Relaxed point defects in Ta3C2 (R-3c)

Each is one defect in a periodic cell, named by the atoms that it adds and removes. Nearby atoms may have rearranged, and its site needn't be the most stable one. Unless it was free, the lattice is the bulk crystal's, which may come from another functional.

Cu in place of one Ta atom (C24CuTa35), relaxed in r2SCAN:
60
Lattice="-2.724 7.8636 -4.9744 -5.4481 6.2909 4.9744 5.4481 6.2909 4.9744" pbc="T T T"
Ta -1.771 9.415 -3.693
C -2.746 7.837 -2.611
Ta -3.573 9.367 -1.261
Ta -0.886 11.029 -1.27
Ta -0.887 4.69 -1.214
Cu -0.707 7.876 -1.229
Ta -3.676 12.59 -1.227
C 0.005 6.333 -0.104
C -2.719 10.984 -0.11
C 0.001 3.13 0.117
C -2.739 7.889 0.124
C -5.469 12.596 0.112
C -0.013 12.562 0.093
Ta -1.845 3.115 1.244
Ta -1.77 6.302 1.208
Ta 0.934 10.977 1.233
Ta -1.846 12.545 1.241
Ta -7.326 12.557 1.237
Ta -4.538 14.221 1.23
Ta 0.847 14.178 1.222
Ta 0.892 4.716 1.275
Ta -4.596 7.839 1.263
Ta 0.906 7.792 1.254
Ta -1.876 9.458 1.253
Ta -4.518 11.037 1.254
C -2.715 4.735 2.385
C 2.73 4.711 2.383
C -0.016 9.424 2.373
C -5.464 9.454 2.395
C -2.733 14.15 2.396
C -0.006 6.273 2.591
C -2.731 11.01 2.595
C 2.73 11.033 2.599
C -5.443 15.678 2.589
C 0.005 15.731 2.595
Ta -3.614 6.262 3.733
Ta 1.832 6.25 3.726
Ta -0.89 7.9 3.724
Ta 4.557 7.901 3.741
Ta -3.675 9.433 3.732
Ta 1.775 9.432 3.717
Ta -0.886 10.982 3.725
Ta -3.638 12.602 3.731
Ta -0.954 14.16 3.729
Ta -3.633 15.711 3.727
Ta -0.887 17.336 3.733
Ta 1.877 12.651 3.753
C -2.724 7.875 4.869
C 2.714 7.867 4.865
C 0.005 12.582 4.865
C -2.727 17.3 4.865
C 0.01 9.441 5.063
C -2.738 14.158 5.063
Ta 0.942 7.868 6.215
Ta -1.819 9.422 6.185
Ta 0.893 11.051 6.221
Ta -1.782 12.584 6.22
Ta -1.845 15.762 6.215
C -0.006 12.586 7.572
Ta -0.948 11.011 8.702

Cu in place of one C atom (C23CuTa36), relaxed in r2SCAN:
60
Lattice="-2.724 7.8636 -4.9744 -5.4481 6.2909 4.9744 5.4481 6.2909 4.9744" pbc="T T T"
Cu -2.723 7.863 -2.631
Ta -0.902 11.054 -1.252
Ta -0.878 4.694 -1.245
Ta -0.83 7.923 -1.137
Ta -3.715 9.474 -1.137
C 0.009 6.277 -0.09
C -2.711 11.022 -0.095
C -2.722 7.861 0.035
C -0.019 3.177 0.081
C -0.019 12.547 0.082
C -5.424 12.589 0.088
Ta 1.043 1.752 1.191
Ta 0.897 4.772 1.244
Ta -1.786 6.301 1.243
Ta -4.538 7.824 1.243
Ta 0.881 7.836 1.241
Ta -1.837 9.457 1.237
Ta -4.493 10.989 1.247
Ta -7.182 12.376 1.196
Ta -1.853 12.541 1.243
Ta -4.559 14.204 1.249
Ta 0.689 14.176 1.19
Ta -1.852 3.109 1.256
Ta 0.957 10.993 1.258
C -2.723 4.722 2.387
C 2.731 4.736 2.388
C -5.437 9.422 2.392
C -0.004 9.436 2.383
C -2.738 14.153 2.379
C -0.011 6.296 2.582
C -2.72 11.011 2.583
C 2.719 10.962 2.598
C -5.41 15.747 2.591
C -0.028 15.742 2.59
Ta -0.948 4.727 3.732
Ta -3.617 6.263 3.724
Ta 1.814 6.25 3.713
Ta -0.893 7.898 3.728
Ta 4.565 7.896 3.728
Ta 1.769 9.404 3.732
Ta -3.666 9.46 3.712
Ta -0.897 10.973 3.731
Ta -3.608 12.617 3.729
Ta -0.949 14.141 3.719
Ta -3.587 15.7 3.732
Ta -0.894 17.339 3.715
Ta 1.824 12.483 3.84
C -2.706 7.881 4.86
C 2.711 7.869 4.867
C -0.023 12.583 4.893
C -2.726 17.279 4.874
C 0.003 9.439 5.066
C -2.72 14.147 5.068
Ta 0.912 7.873 6.219
Ta -1.801 9.431 6.226
Ta 0.892 11.043 6.226
Ta -1.771 12.59 6.224
Ta -1.825 15.713 6.229
C 0.002 12.582 7.579
Ta -0.948 11.011 8.704
